Relaxed structures: Fm-3m Rb2O(111) on P-3m1 SnS2(0001)

4 cells of Rb2O(111) on 7 of SnS2(0001), with [01-1] along [5-4-10]; the film is strained by +2.2% and +2.2% in the plane and −2.7% along its normal. The learned potential PET-MAD placed the film on the substrate, for up to three pairs of terminations. DFT then relaxed up to 6 Å on each side of the interface, with the rest of the substrate held and the rest of the film rigid, and the same atoms of each slab alone.

The interface (20 O, 40 Rb, 56 S and 28 Sn atoms), relaxed in r2SCAN+rVV10:
144
Lattice="-1.832 9.5192 0 -7.3279 -6.3461 0 0 0 56" pbc="T T F"
S -7.326 -2.113 7.421
S -3.662 -2.113 7.421
S -5.494 1.06 7.421
S -1.83 1.06 7.421
S -7.326 4.234 7.421
S -3.662 4.234 7.421
S -1.83 7.407 7.421
Sn -7.326 -6.343 8.885
Sn -5.494 -3.17 8.885
Sn -7.326 0.003 8.885
Sn -3.662 0.003 8.885
Sn -5.494 3.176 8.885
Sn -1.83 3.176 8.885
Sn -3.662 6.349 8.885
S -7.328 -4.228 10.349
S -5.496 -1.055 10.349
S -1.832 -1.055 10.349
S -7.328 2.118 10.349
S -3.664 2.118 10.349
S -5.496 5.292 10.349
S -1.832 5.292 10.349
S -7.328 -2.115 13.346
S -3.664 -2.115 13.346
S -5.496 1.058 13.346
S -1.832 1.058 13.346
S -7.328 4.231 13.346
S -3.664 4.231 13.346
S -1.832 7.404 13.346
Sn -5.496 -3.173 14.81
Sn -7.328 0 14.81
Sn -3.664 0 14.81
Sn 0 0 14.81
Sn -5.496 3.173 14.81
Sn -1.832 3.173 14.81
Sn -3.664 6.346 14.81
S -7.328 -4.231 16.273
S -5.496 -1.058 16.273
S -1.832 -1.058 16.273
S -7.328 2.115 16.273
S -3.664 2.115 16.273
S -5.496 5.289 16.273
S -1.832 5.289 16.273
S -7.328 -2.115 19.274
S -3.664 -2.115 19.274
S -5.496 1.058 19.274
S -1.832 1.058 19.274
S -7.328 4.231 19.274
S -3.664 4.231 19.274
S -1.832 7.404 19.274
Sn -5.496 -3.173 20.738
Sn -7.328 0 20.738
Sn -3.664 0 20.738
Sn 0 0 20.738
Sn -5.496 3.173 20.738
Sn -1.832 3.173 20.738
Sn -3.664 6.346 20.738
S -7.328 -4.231 22.201
S -5.496 -1.058 22.201
S -1.832 -1.058 22.201
S -7.328 2.115 22.201
S -3.664 2.115 22.201
S -5.496 5.289 22.201
S -1.832 5.289 22.201
S -7.317 -2.132 25.187
S -3.647 -2.128 25.162
S -1.812 1.048 25.187
S -5.487 1.053 25.185
S -7.316 4.204 25.186
S -3.64 4.215 25.185
S -1.803 7.395 25.188
Sn -5.476 -3.187 26.615
Sn -7.311 -0.01 26.646
Sn -3.659 -0.006 26.613
Sn -5.479 3.172 26.641
Sn -1.817 3.166 26.639
Sn -3.645 6.35 26.615
Sn -9.149 3.167 26.65
S -5.474 -1.076 28.116
S -1.847 -1.046 28.118
S -3.664 2.115 28.146
S -5.465 5.31 28.114
S -1.822 5.302 28.149
S -7.306 -4.231 28.151
S -7.313 2.12 28.168
Rb -5.302 0.62 30.925
Rb -6.961 4.594 30.937
Rb -2.245 7.469 30.913
Rb -1.833 3.17 31.038
O -7.29 2.111 32.362
O -3.291 5.385 32.443
O -6.417 -2.984 32.461
O -2.979 0.763 32.456
Rb -3.617 -2.109 32.782
Rb -7.934 -0.675 33.201
Rb -0.201 0.906 33.19
Rb -4.57 2.923 33.227
Rb -6.281 -2.769 35.129
Rb -2.84 0.515 35.125
Rb -7.299 2.109 35.089
Rb -3.552 5.418 35.114
O -7.282 -5.295 36.091
O -3.618 -2.122 36.091
O -8.198 -0.535 36.091
O -4.534 2.638 36.091
Rb -5.453 -0.006 37.027
Rb -1.789 3.167 37.027
Rb -6.369 4.754 37.027
Rb -2.705 7.927 37.027
Rb -7.286 -5.294 38.92
Rb -3.622 -2.121 38.92
Rb -8.202 -0.534 38.92
Rb -4.538 2.639 38.92
O -5.45 -0.006 39.859
O -1.786 3.167 39.859
O -6.366 4.753 39.859
O -2.702 7.926 39.859
Rb -6.369 -2.65 40.795
Rb -2.705 0.523 40.795
Rb -7.284 2.11 40.795
Rb -3.621 5.283 40.795
Rb -5.454 -0.005 42.688
Rb -1.79 3.168 42.688
Rb -6.37 4.754 42.688
Rb -2.706 7.928 42.688
O -6.366 -2.651 43.627
O -2.702 0.522 43.627
O -7.282 2.109 43.627
O -3.618 5.282 43.627
Rb -7.284 -5.296 44.561
Rb -3.62 -2.123 44.561
Rb -8.2 -0.536 44.561
Rb -4.536 2.637 44.561
Rb -6.369 -2.65 46.483
Rb -2.705 0.523 46.483
Rb -7.285 2.109 46.483
Rb -3.621 5.282 46.483
O -7.289 -5.302 47.403
O -3.625 -2.129 47.403
O -8.205 -0.543 47.403
O -4.541 2.631 47.403
Rb -5.446 -0.009 48.525
Rb -1.782 3.164 48.525
Rb -6.362 4.75 48.525
Rb -2.698 7.923 48.525

The strained slab of Fm-3m Rb2O(111) alone (20 O and 40 Rb atoms), relaxed in r2SCAN+rVV10:
60
Lattice="-1.832 9.5192 0 -7.3279 -6.3461 0 0 0 30.72" pbc="T T F"
Rb -5.449 -0.013 6.786
Rb -1.767 3.164 6.787
Rb -6.358 4.759 6.788
Rb -2.696 7.92 6.781
O -6.36 -2.654 7.839
O -2.691 0.519 7.845
O -7.275 2.101 7.845
O -3.612 5.285 7.844
Rb -4.523 2.634 8.748
Rb -7.273 -5.306 8.755
Rb -3.606 -2.118 8.757
Rb -8.195 -0.534 8.759
Rb -6.356 -2.655 10.661
Rb -2.691 0.522 10.668
Rb -7.268 2.106 10.668
Rb -3.611 5.277 10.666
O -7.269 -5.298 11.597
O -3.605 -2.125 11.597
O -8.185 -0.538 11.597
O -4.521 2.635 11.597
Rb -5.44 -0.009 12.533
Rb -1.776 3.164 12.533
Rb -6.356 4.751 12.533
Rb -2.692 7.924 12.533
Rb -7.273 -5.297 14.426
Rb -3.609 -2.124 14.426
Rb -8.189 -0.537 14.426
Rb -4.525 2.636 14.426
O -5.437 -0.01 15.364
O -1.773 3.164 15.364
O -6.353 4.75 15.364
O -2.689 7.923 15.364
Rb -6.356 -2.653 16.301
Rb -2.692 0.52 16.301
Rb -7.272 2.106 16.301
Rb -3.608 5.28 16.301
Rb -5.441 -0.008 18.194
Rb -1.777 3.165 18.194
Rb -6.357 4.751 18.194
Rb -2.693 7.924 18.194
O -6.353 -2.654 19.132
O -2.689 0.519 19.132
O -7.269 2.106 19.132
O -3.605 5.279 19.132
Rb -7.271 -5.299 20.067
Rb -3.607 -2.126 20.067
Rb -8.187 -0.539 20.067
Rb -4.523 2.634 20.067
Rb -6.356 -2.654 21.989
Rb -2.692 0.52 21.989
Rb -7.272 2.106 21.989
Rb -3.608 5.279 21.989
O -7.276 -5.305 22.908
O -3.612 -2.132 22.908
O -8.192 -0.546 22.908
O -4.528 2.627 22.908
Rb -5.433 -0.012 24.031
Rb -1.769 3.161 24.031
Rb -6.349 4.747 24.031
Rb -2.685 7.92 24.031
